Relaxed structures: Im-3m Na(110) on I4/mcm Ta5Ge3(110)

12 cells of Na(110) on 4 of Ta5Ge3(110), with [1-12] along [001]; the film is strained by +0.4% and −1.7% in the plane and +0.7% along its normal. The learned potential PET-MAD placed the film on the substrate, for up to three pairs of terminations. DFT then relaxed up to 6 Å on each side of the interface, with the rest of the substrate held and the rest of the film rigid, and the same atoms of each slab alone.

The interface (Ge48Na48Ta80), relaxed in r2SCAN+rVV10:
176
Lattice="-10.2839 0 0 0 -14.2526 0 0 0 38.4" pbc="T T F"
Ge -6.428 -7.13 6.861
Ge -1.286 -7.13 6.861
Ge -8.999 -0.004 6.861
Ge -3.857 -0.004 6.861
Ge -7.703 -10.691 7.839
Ge -2.561 -10.691 7.839
Ge -10.274 -3.565 7.839
Ge -5.132 -3.565 7.839
Ta -10.275 -12.14 7.883
Ta -5.133 -12.14 7.883
Ta -5.141 -9.24 7.889
Ta 0.001 -9.24 7.889
Ta -7.704 -5.014 7.883
Ta -2.562 -5.014 7.883
Ta -7.712 -2.114 7.889
Ta -2.57 -2.114 7.889
Ta -7.612 -13.204 8.884
Ta -2.47 -13.204 8.884
Ta -7.801 -8.177 8.883
Ta -2.659 -8.177 8.883
Ta -10.183 -6.078 8.884
Ta -5.041 -6.078 8.884
Ta -5.23 -1.051 8.883
Ta -0.088 -1.051 8.883
Ge -10.259 -13.069 10.329
Ge -5.117 -13.069 10.329
Ta -8.994 -10.681 10.284
Ta -6.429 -10.701 10.29
Ta -3.852 -10.681 10.284
Ta -1.287 -10.701 10.29
Ge -5.172 -8.309 10.33
Ge -0.03 -8.309 10.33
Ge -7.688 -5.943 10.329
Ge -2.546 -5.943 10.329
Ta -9 -3.575 10.29
Ta -6.423 -3.555 10.284
Ta -3.858 -3.575 10.29
Ta -1.281 -3.555 10.284
Ge -7.743 -1.183 10.33
Ge -2.601 -1.183 10.33
Ta -7.709 -13.188 11.744
Ta -2.567 -13.188 11.744
Ta -7.715 -8.191 11.744
Ta -2.573 -8.191 11.744
Ta -10.28 -6.061 11.744
Ta -5.138 -6.061 11.744
Ta -5.144 -1.065 11.744
Ta -0.003 -1.065 11.744
Ge -7.713 -10.69 12.682
Ge -2.571 -10.69 12.682
Ge -5.142 -3.563 12.682
Ge 0 -3.563 12.682
Ta -5.142 -12.13 12.812
Ta 0 -12.13 12.812
Ta -5.142 -9.249 12.812
Ta 0 -9.249 12.812
Ta -7.713 -5.003 12.812
Ta -2.571 -5.003 12.812
Ta -7.713 -2.123 12.812
Ta -2.571 -2.123 12.812
Ge -8.998 -7.126 13.87
Ge -6.428 -7.126 13.87
Ge -3.857 -7.126 13.87
Ge -1.286 -7.126 13.87
Ge -8.998 0 13.87
Ge -6.428 0 13.87
Ge -3.857 0 13.87
Ge -1.286 0 13.87
Ta -7.713 -12.13 14.928
Ta -2.571 -12.13 14.928
Ta -7.713 -9.249 14.928
Ta -2.571 -9.249 14.928
Ta -5.142 -5.003 14.928
Ta 0 -5.003 14.928
Ta -5.142 -2.123 14.928
Ta 0 -2.123 14.928
Ge -5.142 -10.69 15.059
Ge 0 -10.69 15.059
Ge -7.713 -3.563 15.059
Ge -2.571 -3.563 15.059
Ta -10.274 -13.195 15.999
Ta -5.128 -13.194 16.002
Ta -5.156 -8.184 16.002
Ta -0.009 -8.183 15.999
Ta -7.7 -6.071 16
Ta -2.562 -6.069 16
Ta -7.722 -1.056 16
Ta -2.584 -1.055 16
Ge -7.659 -13.056 17.426
Ge -2.515 -13.051 17.433
Ta -9.002 -10.711 17.429
Ta -6.422 -10.67 17.438
Ta -3.862 -10.706 17.438
Ta -1.282 -10.666 17.43
Ge -7.77 -8.326 17.434
Ge -2.624 -8.321 17.426
Ge -10.236 -5.931 17.422
Ge -5.084 -5.928 17.431
Ta -6.431 -3.582 17.43
Ta -1.291 -3.58 17.429
Ta -8.993 -3.545 17.429
Ta -3.853 -3.542 17.43
Ge -5.2 -1.196 17.43
Ge -0.048 -1.195 17.423
Ta -10.167 -13.238 18.897
Ta -5.009 -13.229 18.89
Ta -5.277 -8.149 18.888
Ta -0.114 -8.138 18.899
Ta -7.583 -6.099 18.881
Ta -2.467 -6.11 18.894
Ta -7.82 -1.015 18.893
Ta -2.699 -1.023 18.883
Ta -0.004 -4.981 19.835
Ta -10.283 -2.139 19.84
Ta -7.723 -12.138 19.856
Ta -2.551 -12.113 19.867
Ge -10.282 -10.688 19.888
Ge -5.141 -10.689 19.927
Ta -7.732 -9.257 19.871
Ta -2.558 -9.239 19.856
Ta -5.146 -5.005 19.865
Ge -7.706 -3.552 19.902
Ge -2.578 -3.573 19.902
Ta -5.134 -2.116 19.864
Ge -6.406 -14.227 20.928
Ge -3.886 -7.154 20.927
Ge -8.979 -7.079 20.912
Ge -1.302 -0.031 20.912
Na -1.345 -6.785 22.185
Na -8.937 -0.338 22.212
Na -3.888 -13.99 22.316
Na -6.418 -7.312 22.329
Na -0.622 -12.061 22.592
Na -9.697 -9.3 22.577
Na -8.808 -4.59 22.626
Na -1.566 -2.461 22.616
Na -6.649 -11.463 22.741
Na -3.807 -4.689 22.721
Na -6.434 -2.485 22.714
Na -3.649 -9.852 22.752
Na -1.5 -0.294 25.529
Na -8.334 -13.488 25.617
Na -1.93 -7.557 25.619
Na -8.778 -6.546 25.568
Na -1.614 -10.976 25.75
Na -8.515 -10.055 25.736
Na -5.282 -8.751 25.748
Na -5.439 -5.174 25.693
Na -8.574 -2.775 25.731
Na -4.879 -1.617 25.679
Na -4.899 -12.276 25.751
Na -1.73 -4.051 25.762
Na -3.381 -13.456 28.678
Na -10.237 -12.268 28.678
Na -6.809 -11.081 28.678
Na -3.381 -9.893 28.678
Na -10.237 -8.705 28.678
Na -6.809 -7.517 28.678
Na -3.381 -6.33 28.678
Na -10.237 -5.142 28.678
Na -6.809 -3.954 28.678
Na -3.381 -2.767 28.678
Na -10.237 -1.579 28.678
Na -6.809 -0.391 28.678
Na -8.523 -13.46 31.654
Na -5.095 -12.272 31.654
Na -1.667 -11.085 31.654
Na -8.523 -9.897 31.654
Na -5.095 -8.709 31.654
Na -1.667 -7.521 31.654
Na -8.523 -6.334 31.654
Na -5.095 -5.146 31.654
Na -1.667 -3.958 31.654
Na -8.523 -2.771 31.654
Na -5.095 -1.583 31.654
Na -1.667 -0.395 31.654

The strained slab of Im-3m Na(110) alone (Na48), relaxed in r2SCAN+rVV10:
48
Lattice="-10.2839 0 0 0 -14.2526 0 0 0 22.4" pbc="T T F"
Na -3.358 -9.844 6.728
Na -6.797 -7.501 6.723
Na -10.201 -1.566 6.748
Na -3.407 -13.418 6.792
Na -10.218 -12.251 6.779
Na -6.806 -11.065 6.761
Na -10.253 -8.66 6.779
Na -3.376 -6.277 6.772
Na -10.192 -5.129 6.789
Na -6.749 -3.942 6.793
Na -3.358 -2.735 6.77
Na -6.802 -0.368 6.784
Na -8.519 -13.388 9.735
Na -5.024 -12.195 9.738
Na -1.604 -11.03 9.703
Na -8.511 -9.844 9.71
Na -5.083 -8.666 9.739
Na -1.651 -7.493 9.708
Na -8.493 -6.291 9.736
Na -5.044 -5.084 9.749
Na -1.671 -3.909 9.73
Na -8.484 -2.749 9.707
Na -5.104 -1.54 9.711
Na -1.68 -0.393 9.716
Na -3.366 -13.42 12.701
Na -10.222 -12.233 12.701
Na -6.794 -11.045 12.701
Na -3.366 -9.857 12.701
Na -10.222 -8.669 12.701
Na -6.794 -7.482 12.701
Na -3.366 -6.294 12.701
Na -10.222 -5.106 12.701
Na -6.794 -3.919 12.701
Na -3.366 -2.731 12.701
Na -10.222 -1.543 12.701
Na -6.794 -0.355 12.701
Na -8.508 -13.424 15.677
Na -5.08 -12.237 15.677
Na -1.652 -11.049 15.677
Na -8.508 -9.861 15.677
Na -5.08 -8.674 15.677
Na -1.652 -7.486 15.677
Na -8.508 -6.298 15.677
Na -5.08 -5.11 15.677
Na -1.652 -3.923 15.677
Na -8.508 -2.735 15.677
Na -5.08 -1.547 15.677
Na -1.652 -0.359 15.677

The interface (Ge48Na48Ta80), relaxed in r2SCAN+rVV10:
176
Lattice="-10.2839 0 0 0 -14.2526 0 0 0 38.4" pbc="T T F"
Ge -7.706 -10.696 7.126
Ge -2.564 -10.696 7.126
Ge -10.277 -3.57 7.126
Ge -5.135 -3.57 7.126
Ta -5.143 -12.083 7.284
Ta -0.001 -12.083 7.284
Ta -5.141 -9.297 7.288
Ta 0.001 -9.297 7.288
Ta -7.714 -4.957 7.284
Ta -2.572 -4.957 7.284
Ta -7.712 -2.171 7.288
Ta -2.57 -2.171 7.288
Ta -7.713 -13.221 8.197
Ta -2.571 -13.221 8.197
Ta -7.71 -8.159 8.197
Ta -2.567 -8.159 8.197
Ta -5.142 -6.095 8.197
Ta 0 -6.095 8.197
Ta -10.28 -1.033 8.197
Ta -5.138 -1.033 8.197
Ta -8.997 -10.691 9.597
Ta -6.432 -10.689 9.601
Ta -3.855 -10.691 9.597
Ta -1.29 -10.689 9.601
Ta -9.003 -3.563 9.601
Ta -6.426 -3.565 9.597
Ta -3.861 -3.563 9.601
Ta -1.284 -3.565 9.597
Ge -5.149 -13.076 9.67
Ge -0.007 -13.076 9.67
Ge -5.146 -8.302 9.672
Ge -0.004 -8.302 9.672
Ge -7.72 -5.95 9.67
Ge -2.578 -5.95 9.67
Ge -7.718 -1.175 9.672
Ge -2.575 -1.175 9.672
Ta -7.715 -13.181 11.062
Ta -2.573 -13.181 11.062
Ta -7.713 -8.193 11.061
Ta -2.571 -8.193 11.061
Ta -5.144 -6.055 11.062
Ta -0.002 -6.055 11.062
Ta -5.142 -1.067 11.061
Ta 0 -1.067 11.061
Ge -7.718 -10.686 12.002
Ge -2.576 -10.686 12.002
Ge -5.147 -3.56 12.002
Ge -0.005 -3.56 12.002
Ta -5.142 -12.13 12.141
Ta 0 -12.13 12.141
Ta -5.142 -9.249 12.141
Ta 0 -9.249 12.141
Ta -7.713 -5.003 12.141
Ta -2.571 -5.003 12.141
Ta -7.713 -2.123 12.141
Ta -2.571 -2.123 12.141
Ge -8.998 -7.126 13.2
Ge -6.428 -7.126 13.2
Ge -3.857 -7.126 13.2
Ge -1.286 -7.126 13.2
Ge -8.998 0 13.2
Ge -6.428 0 13.2
Ge -3.857 0 13.2
Ge -1.286 0 13.2
Ta -7.713 -12.13 14.258
Ta -2.571 -12.13 14.258
Ta -7.713 -9.249 14.258
Ta -2.571 -9.249 14.258
Ta -5.142 -5.003 14.258
Ta 0 -5.003 14.258
Ta -5.142 -2.123 14.258
Ta 0 -2.123 14.258
Ge -5.142 -10.69 14.388
Ge 0 -10.69 14.388
Ge -7.713 -3.563 14.388
Ge -2.571 -3.563 14.388
Ta -5.138 -13.196 15.333
Ta -0.003 -13.19 15.318
Ta -10.28 -8.185 15.326
Ta -5.145 -8.187 15.325
Ta -7.714 -6.07 15.334
Ta -2.568 -6.065 15.316
Ta -7.712 -1.061 15.321
Ta -2.573 -1.056 15.329
Ge -7.71 -13.064 16.756
Ge -2.575 -13.059 16.782
Ta -8.998 -10.689 16.762
Ta -6.426 -10.69 16.765
Ta -3.857 -10.688 16.763
Ta -1.285 -10.685 16.762
Ge -7.713 -8.321 16.788
Ge -2.572 -8.314 16.755
Ge -10.28 -5.935 16.773
Ge -5.145 -5.937 16.764
Ta -8.998 -3.563 16.758
Ta -6.428 -3.564 16.761
Ta -3.857 -3.562 16.757
Ta -1.286 -3.56 16.756
Ge -5.142 -1.192 16.781
Ge -0.002 -1.189 16.759
Ta -5.128 -13.212 18.229
Ta -0.01 -13.184 18.158
Ta -10.273 -8.179 18.199
Ta -5.158 -8.176 18.195
Ta -7.716 -6.081 18.223
Ta -2.564 -6.063 18.158
Ta -7.704 -1.052 18.18
Ta -2.58 -1.052 18.208
Ta -7.689 -12.142 19.198
Ge -10.278 -10.695 19.234
Ge -5.138 -10.684 19.224
Ta -2.581 -9.229 19.2
Ta -10.283 -5.001 19.23
Ta -5.154 -5.012 19.213
Ge -2.576 -3.579 19.215
Ge -7.716 -3.549 19.215
Ta -10.277 -2.105 19.21
Ta -5.136 -2.123 19.246
Ta -2.57 -12.131 19.252
Ta -7.716 -9.244 19.265
Ge -9.01 -14.204 20.262
Ge -1.249 -14.225 20.305
Ge -3.831 -7.083 20.275
Ge -1.311 -7.103 20.295
Ge -9.03 -7.132 20.373
Ge -6.402 -7.145 20.376
Ge -6.462 -0.049 20.354
Ge -3.839 -0.018 20.397
Na -7.587 -4.939 21.85
Na -5.393 -12.146 21.904
Na -2.103 -2.299 21.862
Na -0.808 -9.444 21.962
Na -4.617 -9.169 22.021
Na -8.537 -1.977 22.144
Na -8.906 -11.974 22.205
Na -4.294 -5.172 22.43
Na -0.633 -5.406 22.54
Na -5.204 -1.581 22.626
Na -2.168 -12.846 22.666
Na -7.846 -8.409 22.728
Na -2.756 -7.554 25.055
Na -6.743 -13.875 25.231
Na -6.557 -10.397 25.349
Na -10.089 -1.927 25.307
Na -3.173 -11.036 25.399
Na -6.185 -6.803 25.392
Na -2.94 -4.03 25.443
Na -6.57 -3.252 25.388
Na -10.101 -12.58 25.508
Na -9.91 -9.124 25.488
Na -9.591 -5.562 25.544
Na -3.223 -0.478 25.489
Na -1.348 -13.755 28.381
Na -4.776 -12.567 28.381
Na -8.204 -11.38 28.381
Na -1.348 -10.192 28.381
Na -4.776 -9.004 28.381
Na -8.204 -7.816 28.381
Na -1.348 -6.629 28.381
Na -4.776 -5.441 28.381
Na -8.204 -4.253 28.381
Na -1.348 -3.066 28.381
Na -4.776 -1.878 28.381
Na -8.204 -0.69 28.381
Na -6.49 -13.751 31.357
Na -9.918 -12.563 31.357
Na -3.062 -11.376 31.357
Na -6.49 -10.188 31.357
Na -9.918 -9 31.357
Na -3.062 -7.812 31.357
Na -6.49 -6.625 31.357
Na -9.918 -5.437 31.357
Na -3.062 -4.249 31.357
Na -6.49 -3.062 31.357
Na -9.918 -1.874 31.357
Na -3.062 -0.686 31.357

The interface (Ge48Na48Ta80), relaxed in r2SCAN+rVV10:
176
Lattice="-10.2839 0 0 0 -14.2526 0 0 0 38.4" pbc="T T F"
Ge -8.994 -7.126 6.92
Ge -6.424 -7.127 6.92
Ge -3.852 -7.126 6.92
Ge -1.282 -7.127 6.92
Ge -8.995 0 6.92
Ge -6.423 0.001 6.92
Ge -3.853 0 6.92
Ge -1.281 0.001 6.92
Ta -10.279 -12.137 8.026
Ta -5.137 -12.137 8.026
Ge -7.706 -10.692 8.048
Ge -2.564 -10.692 8.048
Ta -10.277 -9.243 8.028
Ta -5.135 -9.243 8.028
Ta -7.708 -5.011 8.026
Ta -2.566 -5.011 8.026
Ge -10.277 -3.566 8.048
Ge -5.135 -3.566 8.048
Ta -7.706 -2.117 8.028
Ta -2.564 -2.117 8.028
Ta -7.71 -13.174 9.105
Ta -2.568 -13.174 9.105
Ta -7.707 -8.21 9.103
Ta -2.565 -8.21 9.103
Ta -10.281 -6.048 9.105
Ta -5.139 -6.048 9.105
Ta -10.278 -1.084 9.103
Ta -5.136 -1.084 9.103
Ge -5.149 -13.067 10.5
Ge -0.007 -13.067 10.5
Ta -8.994 -10.692 10.498
Ta -6.435 -10.689 10.5
Ta -3.852 -10.692 10.498
Ta -1.293 -10.689 10.5
Ge -5.146 -8.311 10.502
Ge -0.004 -8.311 10.502
Ge -7.72 -5.941 10.5
Ge -2.578 -5.941 10.5
Ta -9.006 -3.563 10.5
Ta -6.423 -3.566 10.498
Ta -3.864 -3.563 10.5
Ta -1.281 -3.566 10.498
Ge -7.716 -1.185 10.502
Ge -2.575 -1.185 10.502
Ta -7.714 -13.194 11.953
Ta -2.572 -13.194 11.953
Ta -7.712 -8.184 11.952
Ta -2.57 -8.184 11.952
Ta -5.143 -6.068 11.953
Ta -0.001 -6.068 11.953
Ta -5.141 -1.057 11.952
Ta 0.001 -1.057 11.952
Ge -7.713 -10.69 12.88
Ge -2.571 -10.69 12.88
Ge -5.142 -3.563 12.88
Ge 0 -3.563 12.88
Ta -5.142 -12.13 13.01
Ta 0 -12.13 13.01
Ta -5.142 -9.249 13.01
Ta 0 -9.249 13.01
Ta -7.713 -5.003 13.01
Ta -2.571 -5.003 13.01
Ta -7.713 -2.123 13.01
Ta -2.571 -2.123 13.01
Ge -8.998 -7.126 14.068
Ge -6.428 -7.126 14.068
Ge -3.857 -7.126 14.068
Ge -1.286 -7.126 14.068
Ge -8.998 0 14.068
Ge -6.428 0 14.068
Ge -3.857 0 14.068
Ge -1.286 0 14.068
Ta -7.724 -12.14 15.12
Ta -2.563 -12.142 15.121
Ta -7.722 -9.238 15.114
Ta -2.565 -9.239 15.124
Ta -5.128 -5.015 15.117
Ta -0.008 -5.015 15.119
Ta -5.131 -2.111 15.118
Ta -0.006 -2.112 15.123
Ge -5.14 -10.689 15.256
Ge -0.004 -10.691 15.267
Ge -7.716 -3.561 15.253
Ge -2.566 -3.564 15.269
Ta -10.28 -13.197 16.22
Ta -5.149 -13.19 16.204
Ta -5.144 -8.187 16.204
Ta -0.001 -8.184 16.213
Ta -7.706 -6.062 16.198
Ta -2.569 -6.071 16.219
Ta -7.707 -1.059 16.204
Ta -2.57 -1.056 16.216
Ge -2.577 -13.055 17.62
Ge -7.713 -13.048 17.629
Ta -9.008 -10.687 17.645
Ta -6.425 -10.685 17.623
Ta -3.869 -10.691 17.632
Ta -1.289 -10.692 17.644
Ge -7.715 -8.328 17.612
Ge -2.576 -8.322 17.625
Ge -10.274 -5.927 17.616
Ge -5.138 -5.924 17.619
Ta -8.983 -3.562 17.63
Ta -6.426 -3.563 17.616
Ta -3.845 -3.564 17.65
Ta -1.28 -3.566 17.648
Ge -10.28 -1.196 17.626
Ge -5.136 -1.202 17.621
Ta -5.142 -13.209 19.035
Ta -7.704 -6.09 19.028
Ta -7.717 -1.045 19.038
Ta -0.006 -13.26 19.141
Ta -5.133 -8.156 19.05
Ta -0.016 -8.119 19.111
Ta -2.55 -6.138 19.146
Ta -2.558 -0.996 19.113
Ta -2.589 -12.106 20.027
Ta -7.729 -12.05 20.032
Ta -7.731 -9.27 20.025
Ta -2.59 -9.319 20.018
Ta -10.24 -4.965 20.019
Ta -5.114 -4.959 20.028
Ta -10.258 -2.182 20.023
Ta -5.127 -2.169 20.029
Ge -10.28 -10.677 20.111
Ge -5.19 -10.682 20.129
Ge -7.653 -3.569 20.118
Ge -2.573 -3.552 20.12
Na -4.96 -13.761 22.143
Na -8.063 -0.404 22.124
Na -4.671 -7.577 22.181
Na -7.851 -6.562 22.161
Na -0.417 -8.583 22.364
Na -2.138 -1.381 22.361
Na -0.397 -12.492 22.474
Na -2.016 -5.304 22.5
Na -3.865 -10.76 22.867
Na -8.884 -3.464 22.856
Na -7.536 -10.582 22.999
Na -5.143 -3.572 22.994
Na -2.87 -13.524 25.458
Na -9.82 -0.634 25.46
Na -6.245 -12.479 25.621
Na -6.098 -8.858 25.644
Na -9.586 -7.703 25.587
Na -2.959 -6.497 25.638
Na -6.442 -5.34 25.632
Na -6.408 -1.679 25.584
Na -2.591 -9.955 25.736
Na -2.93 -2.863 25.73
Na -9.649 -11.317 25.775
Na -9.945 -4.231 25.801
Na -8.004 -13.632 28.635
Na -1.148 -12.445 28.635
Na -4.576 -11.257 28.635
Na -8.004 -10.069 28.635
Na -1.148 -8.881 28.635
Na -4.576 -7.694 28.635
Na -8.004 -6.506 28.635
Na -1.148 -5.318 28.635
Na -4.576 -4.13 28.635
Na -8.004 -2.943 28.635
Na -1.148 -1.755 28.635
Na -4.576 -0.567 28.635
Na -2.861 -13.628 31.611
Na -6.29 -12.441 31.611
Na -9.717 -11.253 31.611
Na -2.861 -10.065 31.611
Na -6.29 -8.877 31.611
Na -9.717 -7.69 31.611
Na -2.861 -6.502 31.611
Na -6.29 -5.314 31.611
Na -9.717 -4.127 31.611
Na -2.861 -2.939 31.611
Na -6.29 -1.751 31.611
Na -9.717 -0.563 31.611
